Orthorhombic Cs2RuF2I3Br from first principles

Cs2RuF2I3Br was built from Cs2RuF2Br4 (I4/mmm; itself a constructed crystal) by replacing 75% of the Br by I in an ordered pattern.

Method
VASP relaxed the cell in HSE06, with PBE PAW potentials (F, Br, Ru_pv, I_GW, Cs_sv), a 520 eV cutoff, Gaussian smearing of 0.02 eV, 25% exact exchange screened at 0.2 1/Å, and energies, forces and stresses corrected to twice the k-points along each axis by r2SCAN's change. A copy was also relaxed with r2SCAN (VASP).

Computing times, on virtual CPUs of a shared Intel Xeon server
Method | k-points | One run
HSE06 (VASP) | 2×2×2 | 8.1 min on 16 CPUs
r2SCAN (VASP) | 5×5×5 | 10 min on 16 CPUs
One run is the wall time to compute the 9-atom cell from scratch, at fixed geometry with those k-points, plus any analysis of its bands, orbitals and charges, which differs between methods. Semilocal runs correct the energies, forces and stresses of HSE06 (VASP) for a coarse k-mesh, and a single run's time leaves them out.

A machine-learned potential finds that this structure, once disturbed, distorts and gains at least 13 meV per atom. Spin-orbit coupling is left out of the properties listed below, though the crystal holds I. The formation energy's elemental references include the Br2 molecule and the I2 molecule. The HSE06 k-mesh is coarse, which can put its gap about 0.05 eV off. The spins were started parallel, and another order may lie lower.

Structure
The crystal is orthorhombic (Fmm2). Its primitive cell in fractional coordinates:
a, b, c = 7.971, 7.971, 7.793 Å; α, β, γ = 117.74°, 117.74°, 95.16°
F 0.1776 0.1715 0
F 0.8285 0.8224 0
I 0.242 0.2397 0.4817
I 0.7603 0.758 0.5183
I 0.7734 0.2266 0
Br 0.2178 0.7822 0
Ru 0.0029 0.9971 0
Cs 0.7488 0.2512 0.5
Cs 0.2488 0.7512 0.5

Properties
Property | Method and value
Band gap (eV) | HSE06 gives 1.92, r2SCAN gives 0.93
Formation energy (eV/atom) | HSE06 gives −1.505, r2SCAN gives −1.588
Spin moment per atom (μB) | HSE06 gives 0.22, r2SCAN gives 0.22
Volume per atom (Å³) | HSE06 gives 39.66, r2SCAN gives 38.32

In HSE06 the valence edge is mainly I p; the conduction edge is mainly Ru d and I p. PBEsol in the program VASP disagrees on the band gap, giving 0.28 eV. Local-orbital optB88-vdW in the program SIESTA disagrees on the band gap, giving 0.40 eV. PBEsol+DMFT in the program w2dynamics has no result, as its self-consistent loop didn't settle.

Stability
At 0 K, the machine-learned potential SevenNet-0 finds it unstable, with imaginary vibration at the zone centre (down to 33i cm⁻¹).